Relaxed structures from a DFT study of AlMe2Cl adsorbed on Cu(100), with half a layer of Cl in fourfold hollows (c(2×2))

They can include metastable forms and reference structures, such as a clean host or a free molecule. Learned potentials proposed many of the starting structures, and made any amorphous part.

A slab (AlC2Cl9Cu64H6), relaxed in r2SCAN+rVV10 with the first 32 atoms held:
82
Lattice="10.07 0 0 0 10.07 0 0 0 28" pbc="T T F"
Cu 1.259 1.259 5
Cu 3.776 1.259 5
Cu 6.294 1.259 5
Cu 8.811 1.259 5
Cu 1.259 3.776 5
Cu 3.776 3.776 5
Cu 6.294 3.776 5
Cu 8.811 3.776 5
Cu 1.259 6.294 5
Cu 3.776 6.294 5
Cu 6.294 6.294 5
Cu 8.811 6.294 5
Cu 1.259 8.811 5
Cu 3.776 8.811 5
Cu 6.294 8.811 5
Cu 8.811 8.811 5
Cu 0 0 6.78
Cu 2.518 0 6.78
Cu 5.035 0 6.78
Cu 7.553 0 6.78
Cu 0 2.518 6.78
Cu 2.518 2.518 6.78
Cu 5.035 2.518 6.78
Cu 7.553 2.518 6.78
Cu 0 5.035 6.78
Cu 2.518 5.035 6.78
Cu 5.035 5.035 6.78
Cu 7.553 5.035 6.78
Cu 0 7.553 6.78
Cu 2.518 7.553 6.78
Cu 5.035 7.553 6.78
Cu 7.553 7.553 6.78
Cu 1.257 1.259 8.582
Cu 3.777 1.259 8.567
Cu 6.295 1.259 8.594
Cu 8.811 1.259 8.571
Cu 1.258 3.776 8.569
Cu 3.773 3.78 8.58
Cu 6.295 3.777 8.569
Cu 8.814 3.778 8.581
Cu 1.259 6.294 8.584
Cu 3.778 6.294 8.569
Cu 6.295 6.294 8.584
Cu 8.811 6.294 8.568
Cu 1.258 8.812 8.569
Cu 3.773 8.808 8.58
Cu 6.295 8.812 8.568
Cu 8.814 8.81 8.581
Cu -0.001 0.002 10.372
Cu 2.517 0 10.364
Cu 0 2.517 10.372
Cu 2.517 2.518 10.364
Cu 5.031 2.522 10.357
Cu 7.555 2.52 10.366
Cu 0.002 5.036 10.366
Cu 2.52 5.035 10.367
Cu 5.038 5.037 10.368
Cu 7.552 5.037 10.368
Cu 0.001 7.553 10.366
Cu 2.52 7.554 10.367
Cu 5.037 7.551 10.367
Cu 7.552 7.551 10.367
Cu 5.031 10.066 10.356
Cu 7.555 10.068 10.365
Cl 1.274 1.259 12
Cl 3.784 3.77 12.009
Cl 8.81 3.792 12
Cl 1.269 6.296 12.013
Cl 6.288 6.296 12.022
Cl 3.787 8.82 12.01
Cl 8.806 8.797 12
Cl 6.304 1.262 12.076
H 6.401 3.819 14.226
H 6.262 8.899 14.385
Cl 8.888 1.247 14.576
Al 6.754 1.324 14.677
H 4.913 3.107 14.861
C 6.003 3.097 14.945
H 4.794 9.748 14.886
C 5.877 9.695 15.029
H 6.256 3.476 15.941
H 6.052 9.376 16.062

A slab (AlC2Cl9Cu64H6), relaxed in r2SCAN+rVV10 with the first 32 atoms held:
82
Lattice="10.07 0 0 0 10.07 0 0 0 28" pbc="T T F"
Cu 1.259 1.259 5
Cu 3.776 1.259 5
Cu 6.294 1.259 5
Cu 8.811 1.259 5
Cu 1.259 3.776 5
Cu 3.776 3.776 5
Cu 6.294 3.776 5
Cu 8.811 3.776 5
Cu 1.259 6.294 5
Cu 3.776 6.294 5
Cu 6.294 6.294 5
Cu 8.811 6.294 5
Cu 1.259 8.811 5
Cu 3.776 8.811 5
Cu 6.294 8.811 5
Cu 8.811 8.811 5
Cu 0 0 6.78
Cu 2.518 0 6.78
Cu 5.035 0 6.78
Cu 7.553 0 6.78
Cu 0 2.518 6.78
Cu 2.518 2.518 6.78
Cu 5.035 2.518 6.78
Cu 7.553 2.518 6.78
Cu 0 5.035 6.78
Cu 2.518 5.035 6.78
Cu 5.035 5.035 6.78
Cu 7.553 5.035 6.78
Cu 0 7.553 6.78
Cu 2.518 7.553 6.78
Cu 5.035 7.553 6.78
Cu 7.553 7.553 6.78
Cu 1.26 1.256 8.581
Cu 3.776 1.259 8.568
Cu 6.293 1.256 8.581
Cu 8.812 1.26 8.571
Cu 1.259 3.776 8.569
Cu 3.776 3.775 8.585
Cu 6.294 3.776 8.569
Cu 8.812 3.776 8.594
Cu 1.263 6.297 8.579
Cu 3.776 6.292 8.569
Cu 6.29 6.298 8.579
Cu 8.812 6.293 8.567
Cu 1.258 8.812 8.569
Cu 3.777 8.811 8.584
Cu 6.295 8.812 8.569
Cu 8.812 8.814 8.582
Cu -0.001 0.001 10.372
Cu 5.035 -0.001 10.367
Cu 7.554 0.001 10.372
Cu 0.003 2.515 10.366
Cu 2.519 2.518 10.368
Cu 5.034 2.518 10.368
Cu 7.55 2.515 10.366
Cu 0.005 5.039 10.357
Cu 2.519 5.033 10.368
Cu 5.033 5.033 10.368
Cu 7.548 5.04 10.356
Cu 0 7.553 10.364
Cu 2.517 7.551 10.367
Cu 5.036 7.55 10.367
Cu 7.553 7.553 10.364
Cu 2.518 10.069 10.366
Cl 1.275 1.262 12.001
Cl 6.279 1.263 12.001
Cl 3.776 3.782 12.023
Cl 1.252 6.285 12.01
Cl 6.302 6.284 12.01
Cl 3.777 8.801 12.013
Cl 8.812 8.795 12
Cl 8.812 3.765 12.077
H 1.263 3.71 14.275
H 6.336 3.743 14.345
Cl 8.811 1.173 14.574
Al 8.837 3.308 14.678
H 0.504 5.189 14.876
H 7.142 5.228 14.866
C 0.517 4.101 14.974
C 7.112 4.144 15.004
H 0.881 3.869 15.98
H 6.78 3.957 16.03

A slab (AlC2Cl9Cu64H6), relaxed in r2SCAN+rVV10 with the first 32 atoms held:
82
Lattice="10.07 0 0 0 10.07 0 0 0 28" pbc="T T F"
Cu 1.259 1.259 5
Cu 3.776 1.259 5
Cu 6.294 1.259 5
Cu 8.811 1.259 5
Cu 1.259 3.776 5
Cu 3.776 3.776 5
Cu 6.294 3.776 5
Cu 8.811 3.776 5
Cu 1.259 6.294 5
Cu 3.776 6.294 5
Cu 6.294 6.294 5
Cu 8.811 6.294 5
Cu 1.259 8.811 5
Cu 3.776 8.811 5
Cu 6.294 8.811 5
Cu 8.811 8.811 5
Cu 0 0 6.78
Cu 2.518 0 6.78
Cu 5.035 0 6.78
Cu 7.553 0 6.78
Cu 0 2.518 6.78
Cu 2.518 2.518 6.78
Cu 5.035 2.518 6.78
Cu 7.553 2.518 6.78
Cu 0 5.035 6.78
Cu 2.518 5.035 6.78
Cu 5.035 5.035 6.78
Cu 7.553 5.035 6.78
Cu 0 7.553 6.78
Cu 2.518 7.553 6.78
Cu 5.035 7.553 6.78
Cu 7.553 7.553 6.78
Cu 1.259 1.259 8.584
Cu 3.776 1.26 8.569
Cu 6.293 1.259 8.592
Cu 8.811 1.26 8.569
Cu 1.259 3.776 8.569
Cu 3.775 3.779 8.582
Cu 6.295 3.776 8.57
Cu 8.813 3.778 8.584
Cu 1.26 6.295 8.584
Cu 3.777 6.293 8.568
Cu 6.294 6.293 8.582
Cu 8.811 6.293 8.568
Cu 1.259 8.813 8.569
Cu 3.773 8.809 8.578
Cu 6.294 8.813 8.568
Cu 8.815 8.809 8.58
Cu 0.001 0.002 10.368
Cu 2.516 0.002 10.368
Cu 0.002 2.517 10.369
Cu 2.516 2.517 10.368
Cu 5.032 2.52 10.363
Cu 7.556 2.521 10.366
Cu 0.001 5.036 10.367
Cu 2.518 5.036 10.367
Cu 5.037 5.036 10.369
Cu 7.553 5.035 10.369
Cu 0 7.554 10.366
Cu 2.519 7.554 10.367
Cu 5.036 7.552 10.364
Cu 7.552 7.552 10.364
Cu 5.031 10.067 10.36
Cu 7.555 10.068 10.36
Cl 1.258 1.256 12.017
Cl 3.771 3.773 12.006
Cl 8.821 3.778 12.019
Cl 1.259 6.298 12.013
Cl 6.294 6.303 12.011
Cl 3.782 8.813 11.995
Cl 8.804 8.814 12.004
Cl 6.302 1.286 12.067
H 6.526 4.086 13.893
H 8.881 1.268 14.231
Al 6.4 1.666 14.736
C 6.092 3.586 14.763
H 5.032 3.845 14.801
H 8.136 9.84 14.801
C 8.155 0.853 14.937
Cl 4.7 0.426 15.08
H 6.571 4.03 15.643
H 8.551 1.046 15.939

A slab (AlC2Cl9Cu64H6), relaxed in r2SCAN+rVV10 with the first 32 atoms held:
82
Lattice="10.07 0 0 0 10.07 0 0 0 28" pbc="T T F"
Cu 1.259 1.259 5
Cu 3.776 1.259 5
Cu 6.294 1.259 5
Cu 8.811 1.259 5
Cu 1.259 3.776 5
Cu 3.776 3.776 5
Cu 6.294 3.776 5
Cu 8.811 3.776 5
Cu 1.259 6.294 5
Cu 3.776 6.294 5
Cu 6.294 6.294 5
Cu 8.811 6.294 5
Cu 1.259 8.811 5
Cu 3.776 8.811 5
Cu 6.294 8.811 5
Cu 8.811 8.811 5
Cu 0 0 6.78
Cu 2.518 0 6.78
Cu 5.035 0 6.78
Cu 7.553 0 6.78
Cu 0 2.518 6.78
Cu 2.518 2.518 6.78
Cu 5.035 2.518 6.78
Cu 7.553 2.518 6.78
Cu 0 5.035 6.78
Cu 2.518 5.035 6.78
Cu 5.035 5.035 6.78
Cu 7.553 5.035 6.78
Cu 0 7.553 6.78
Cu 2.518 7.553 6.78
Cu 5.035 7.553 6.78
Cu 7.553 7.553 6.78
Cu 1.259 1.259 8.584
Cu 3.777 1.259 8.569
Cu 6.294 1.257 8.582
Cu 8.811 1.258 8.569
Cu 1.259 3.778 8.569
Cu 3.772 3.773 8.579
Cu 6.294 3.777 8.566
Cu 8.815 3.773 8.579
Cu 1.259 6.295 8.584
Cu 3.776 6.295 8.568
Cu 6.294 6.295 8.594
Cu 8.812 6.295 8.568
Cu 1.259 8.812 8.568
Cu 3.775 8.814 8.581
Cu 6.294 8.811 8.57
Cu 8.813 8.814 8.581
Cu 0.001 0.002 10.366
Cu 2.518 0.002 10.366
Cu 5.037 0 10.371
Cu 7.551 0 10.371
Cu -0.001 2.52 10.367
Cu 2.519 2.52 10.367
Cu 5.035 2.517 10.364
Cu 7.553 2.518 10.364
Cu 0.002 5.038 10.367
Cu 2.516 5.038 10.367
Cu 5.031 5.031 10.355
Cu 7.557 5.032 10.356
Cu 0.002 7.552 10.367
Cu 2.516 7.552 10.367
Cu 5.033 7.555 10.365
Cu 7.555 7.555 10.365
Cl 1.26 1.271 12.012
Cl 6.294 1.277 11.998
Cl 3.785 3.788 12.009
Cl 8.804 3.786 12.009
Cl 1.258 6.289 12.022
Cl 3.762 8.808 11.999
Cl 8.828 8.809 11.999
Cl 6.296 6.306 12.077
H 3.826 6.32 14.332
H 8.822 6.371 14.274
Cl 6.293 8.903 14.57
Al 6.323 6.767 14.675
H 4.635 4.843 14.871
H 8.066 4.89 14.873
C 4.599 5.928 15
C 8.076 5.978 14.971
H 4.258 6.123 16.022
H 8.437 6.211 15.978

A slab (AlC2Cl9Cu64H6), relaxed in rev-vdW-DF2 with the first 32 atoms held:
82
Lattice="10.204 0 0 0 10.204 0 0 0 28.3724" pbc="T T F"
Cu 1.276 1.276 5.066
Cu 3.826 1.276 5.066
Cu 6.378 1.276 5.066
Cu 8.928 1.276 5.066
Cu 1.276 3.826 5.066
Cu 3.826 3.826 5.066
Cu 6.378 3.826 5.066
Cu 8.928 3.826 5.066
Cu 1.276 6.378 5.066
Cu 3.826 6.378 5.066
Cu 6.378 6.378 5.066
Cu 8.928 6.378 5.066
Cu 1.276 8.928 5.066
Cu 3.826 8.928 5.066
Cu 6.378 8.928 5.066
Cu 8.928 8.928 5.066
Cu 0 0 6.87
Cu 2.551 0 6.87
Cu 5.102 0 6.87
Cu 7.653 0 6.87
Cu 0 2.551 6.87
Cu 2.551 2.551 6.87
Cu 5.102 2.551 6.87
Cu 7.653 2.551 6.87
Cu 0 5.102 6.87
Cu 2.551 5.102 6.87
Cu 5.102 5.102 6.87
Cu 7.653 5.102 6.87
Cu 0 7.653 6.87
Cu 2.551 7.653 6.87
Cu 5.102 7.653 6.87
Cu 7.653 7.653 6.87
Cu 1.28 1.28 8.689
Cu 3.827 1.274 8.679
Cu 6.373 1.28 8.689
Cu 8.929 1.276 8.677
Cu 1.275 3.828 8.68
Cu 3.827 3.827 8.694
Cu 6.378 3.828 8.68
Cu 8.929 3.829 8.692
Cu 1.277 6.375 8.69
Cu 3.827 6.378 8.679
Cu 6.376 6.375 8.69
Cu 8.929 6.378 8.681
Cu 1.276 8.928 8.679
Cu 3.827 8.927 8.695
Cu 6.377 8.928 8.679
Cu 8.929 8.928 8.704
Cu 0.005 0.005 10.482
Cu 7.648 0.005 10.482
Cu 2.55 2.549 10.494
Cu 5.103 2.549 10.494
Cu 0 2.552 10.491
Cu 7.653 2.552 10.491
Cu 2.552 5.101 10.493
Cu 5.101 5.1 10.493
Cu 7.654 5.103 10.499
Cu 10.203 5.103 10.499
Cu 0.003 7.651 10.492
Cu 2.553 7.654 10.496
Cu 5.1 7.654 10.496
Cu 7.65 7.651 10.492
Cu 2.553 10.202 10.495
Cu 5.1 10.202 10.495
Cl 8.929 3.809 12.141
Cl 1.293 6.379 12.142
Cl 6.359 6.378 12.141
Cl 1.266 1.266 12.152
Cl 6.386 1.267 12.151
Cl 3.826 3.813 12.156
Cl 3.826 8.935 12.166
Cl 8.926 8.912 12.215
H 1.233 8.822 14.532
H 6.387 8.802 14.502
Cl 8.924 6.293 14.731
Al 8.912 8.441 14.859
H 0.437 0.149 14.983
H 7.162 0.131 14.98
C 7.155 9.248 15.155
C 0.453 9.268 15.169
H 0.769 9.117 16.214
H 6.826 9.083 16.194

A slab (AlC2Cl9Cu64H6), relaxed in vdW-DF2 with the first 32 atoms held:
82
Lattice="10.6168 0 0 0 10.6168 0 0 0 29.5204" pbc="T T F"
Cu 1.327 1.327 5.272
Cu 3.981 1.327 5.272
Cu 6.636 1.327 5.272
Cu 9.289 1.327 5.272
Cu 1.327 3.981 5.272
Cu 3.981 3.981 5.272
Cu 6.636 3.981 5.272
Cu 9.289 3.981 5.272
Cu 1.327 6.636 5.272
Cu 3.981 6.636 5.272
Cu 6.636 6.636 5.272
Cu 9.289 6.636 5.272
Cu 1.327 9.289 5.272
Cu 3.981 9.289 5.272
Cu 6.636 9.289 5.272
Cu 9.289 9.289 5.272
Cu 0 0 7.148
Cu 2.655 0 7.148
Cu 5.308 0 7.148
Cu 7.963 0 7.148
Cu 0 2.655 7.148
Cu 2.655 2.655 7.148
Cu 5.308 2.655 7.148
Cu 7.963 2.655 7.148
Cu 0 5.308 7.148
Cu 2.655 5.308 7.148
Cu 5.308 5.308 7.148
Cu 7.963 5.308 7.148
Cu 0 7.963 7.148
Cu 2.655 7.963 7.148
Cu 5.308 7.963 7.148
Cu 7.963 7.963 7.148
Cu 1.336 1.336 9.038
Cu 3.982 1.318 9.043
Cu 6.628 1.336 9.038
Cu 9.29 1.329 9.035
Cu 1.325 3.979 9.042
Cu 3.982 3.985 9.041
Cu 6.638 3.979 9.042
Cu 9.29 3.987 9.043
Cu 1.328 6.635 9.039
Cu 3.982 6.634 9.041
Cu 6.635 6.635 9.039
Cu 9.29 6.63 9.041
Cu 1.333 9.284 9.039
Cu 6.63 9.284 9.039
Cu 9.29 9.295 9.048
Cu 3.982 9.287 9.05
Cu 0.013 2.65 10.907
Cu 2.643 2.643 10.906
Cu 5.32 2.642 10.905
Cu 7.951 2.65 10.907
Cu 2.667 5.294 10.902
Cu 5.296 5.294 10.902
Cu 7.972 5.307 10.915
Cu 10.608 5.307 10.915
Cu 0.013 7.953 10.893
Cu 2.647 7.954 10.916
Cu 5.316 7.954 10.916
Cu 7.95 7.954 10.894
Cu 2.664 10.608 10.914
Cu 5.3 10.609 10.915
Cu 7.969 10.615 10.88
Cu 10.612 10.615 10.88
Cl 9.292 3.872 12.627
Cl 1.389 6.518 12.636
Cl 6.578 6.518 12.636
Cl 1.277 1.185 12.65
Cl 6.691 1.186 12.65
Cl 3.983 3.801 12.653
Cl 9.292 9.107 12.693
Cl 3.984 9.214 12.661
H 1.191 8.901 15.104
H 6.763 8.893 15.082
Cl 9.29 6.368 15.28
Al 9.284 8.527 15.463
H 0.405 10.436 15.511
H 7.539 10.428 15.505
C 0.425 9.365 15.734
C 7.52 9.356 15.723
H 7.182 9.236 16.757
H 0.754 9.253 16.773

A slab (Cl8Cu64), relaxed in vdW-DF2 with the first 32 atoms held:
72
Lattice="10.6168 0 0 0 10.6168 0 0 0 29.5204" pbc="T T F"
Cu 1.327 1.327 5.272
Cu 3.981 1.327 5.272
Cu 6.636 1.327 5.272
Cu 9.289 1.327 5.272
Cu 1.327 3.981 5.272
Cu 3.981 3.981 5.272
Cu 6.636 3.981 5.272
Cu 9.289 3.981 5.272
Cu 1.327 6.636 5.272
Cu 3.981 6.636 5.272
Cu 6.636 6.636 5.272
Cu 9.289 6.636 5.272
Cu 1.327 9.289 5.272
Cu 3.981 9.289 5.272
Cu 6.636 9.289 5.272
Cu 9.289 9.289 5.272
Cu 0 0 7.148
Cu 2.655 0 7.148
Cu 5.308 0 7.148
Cu 7.963 0 7.148
Cu 0 2.655 7.148
Cu 2.655 2.655 7.148
Cu 5.308 2.655 7.148
Cu 7.963 2.655 7.148
Cu 0 5.308 7.148
Cu 2.655 5.308 7.148
Cu 5.308 5.308 7.148
Cu 7.963 5.308 7.148
Cu 0 7.963 7.148
Cu 2.655 7.963 7.148
Cu 5.308 7.963 7.148
Cu 7.963 7.963 7.148
Cu 1.327 1.326 9.042
Cu 3.982 1.327 9.04
Cu 6.636 1.326 9.042
Cu 9.29 1.327 9.04
Cu 1.327 3.981 9.04
Cu 3.982 3.979 9.042
Cu 6.636 3.981 9.04
Cu 9.29 3.98 9.043
Cu 1.328 6.634 9.042
Cu 3.982 6.636 9.04
Cu 6.636 6.634 9.042
Cu 9.29 6.635 9.04
Cu 1.327 9.29 9.04
Cu 3.982 9.289 9.043
Cu 6.636 9.29 9.04
Cu 9.29 9.288 9.042
Cu 0.003 0.001 10.904
Cu 2.653 0 10.905
Cu 5.311 0 10.905
Cu 7.96 0.001 10.904
Cu 2.657 2.655 10.904
Cu 5.306 2.655 10.904
Cu 7.965 2.654 10.905
Cu 10.616 2.654 10.905
Cu 0.002 5.308 10.905
Cu 2.652 5.309 10.904
Cu 5.311 5.309 10.904
Cu 7.961 5.308 10.905
Cu 2.656 7.962 10.905
Cu 5.307 7.962 10.905
Cu 7.966 7.963 10.904
Cu 10.615 7.963 10.904
Cl 1.337 1.352 12.648
Cl 6.626 1.353 12.648
Cl 3.981 4.016 12.649
Cl 9.29 3.997 12.649
Cl 1.318 6.661 12.648
Cl 6.645 6.66 12.648
Cl 3.982 9.305 12.648
Cl 9.289 9.325 12.648
